Relaxed structures: Fm-3m Pt(111) on Pm-3m NdCd(111)

4 cells of Pt(111) on 1 of NdCd(111), with [01-1] along [10-1]; the film is strained by −2.9% and −2.9% in the plane and +4.0% along its normal. The learned potential PET-MAD placed the film on the substrate, for up to three pairs of terminations. DFT then relaxed up to 6 Å on each side of the interface, with the rest of the substrate held and the rest of the film rigid, and the same atoms of each slab alone.

The interface (Cd6Nd6Pt24), relaxed in r2SCAN+rVV10:
36
Lattice="5.4061 0 0 -2.7031 4.6818 0 0 0 40.32" pbc="T T F"
Cd -0.004 3.111 7.18
Nd 2.697 1.55 8.01
Cd 2.694 4.673 8.957
Nd -0.005 3.118 10.355
Cd 2.702 1.562 11.373
Nd 0 0 12.61
Cd 0 3.121 13.713
Nd 2.738 1.553 14.968
Cd -2.661 4.676 15.704
Nd 0.059 3.114 17.127
Cd 2.77 1.558 18.849
Nd -2.638 4.68 18.932
Pt 0.082 3.113 19.865
Pt 1.45 0.784 21.27
Pt 4.128 0.787 21.29
Pt 2.789 3.105 21.269
Pt 0.072 1.581 23.555
Pt 2.769 1.572 23.637
Pt -1.269 3.904 23.551
Pt 1.413 3.905 23.555
Pt 2.65 0.076 25.939
Pt -1.397 2.43 25.937
Pt 1.3 2.425 25.922
Pt 5.354 0.084 25.967
Pt 1.184 0.932 28.292
Pt 3.887 0.932 28.292
Pt -0.167 3.273 28.292
Pt 2.536 3.273 28.292
Pt -0.165 1.711 30.639
Pt 2.538 1.711 30.639
Pt -1.516 4.052 30.639
Pt 1.187 4.052 30.639
Pt 2.535 0.15 33.03
Pt 5.238 0.15 33.03
Pt 1.183 2.491 33.03
Pt 3.886 2.491 33.03

The strained slab of Fm-3m Pt(111) alone (Pt24), relaxed in r2SCAN+rVV10:
24
Lattice="5.4061 0 0 -2.7031 4.6818 0 0 0 25.6" pbc="T T F"
Pt 0.089 0.061 6.879
Pt 2.792 0.061 6.878
Pt -1.263 2.402 6.879
Pt 1.441 2.402 6.878
Pt 1.787 1.04 9.266
Pt 4.49 1.04 9.267
Pt 0.435 3.381 9.266
Pt 3.138 3.381 9.267
Pt 0.99 2.141 11.632
Pt 3.693 2.141 11.633
Pt -0.361 4.482 11.632
Pt 2.342 4.482 11.633
Pt 1.466 0.856 14.009
Pt 4.169 0.856 14.009
Pt 0.114 3.197 14.009
Pt 2.817 3.197 14.009
Pt 0.117 1.635 16.356
Pt 2.82 1.635 16.356
Pt -1.235 3.976 16.356
Pt 1.468 3.976 16.356
Pt 0.113 0.074 18.747
Pt 2.816 0.074 18.747
Pt -1.238 2.415 18.747
Pt 1.465 2.415 18.747

The interface (Cd6Nd6Pt24), relaxed in r2SCAN+rVV10:
36
Lattice="5.4061 0 0 -2.7031 4.6818 0 0 0 40.32" pbc="T T F"
Nd 2.694 4.669 7.151
Cd -0.008 3.112 8.238
Nd 2.696 1.553 9.316
Cd 2.7 4.681 10.414
Nd -0.003 3.118 11.629
Cd 2.703 1.561 12.789
Nd 0 0 13.892
Cd 0.011 3.117 15.015
Nd 2.724 1.552 15.936
Cd -2.686 4.679 17.377
Nd 0.03 3.115 18.792
Cd 2.731 1.556 19.025
Pt -2.64 4.658 20.214
Pt -1.303 2.322 21.263
Pt 1.392 2.33 21.284
Pt 0.051 4.667 21.263
Pt 1.382 0.76 23.557
Pt 4.112 0.761 23.558
Pt 0.04 3.111 23.587
Pt 2.747 3.125 23.557
Pt -0.044 1.597 25.923
Pt 2.658 1.601 25.948
Pt -1.396 3.942 25.917
Pt 1.311 3.944 25.923
Pt 2.582 0.086 28.275
Pt 5.285 0.086 28.275
Pt 1.231 2.426 28.275
Pt 3.934 2.426 28.275
Pt 1.233 0.864 30.622
Pt 3.936 0.864 30.622
Pt -0.119 3.205 30.622
Pt 2.584 3.205 30.622
Pt -0.122 1.644 33.013
Pt 2.581 1.644 33.013
Pt -1.473 3.985 33.013
Pt 1.23 3.985 33.013
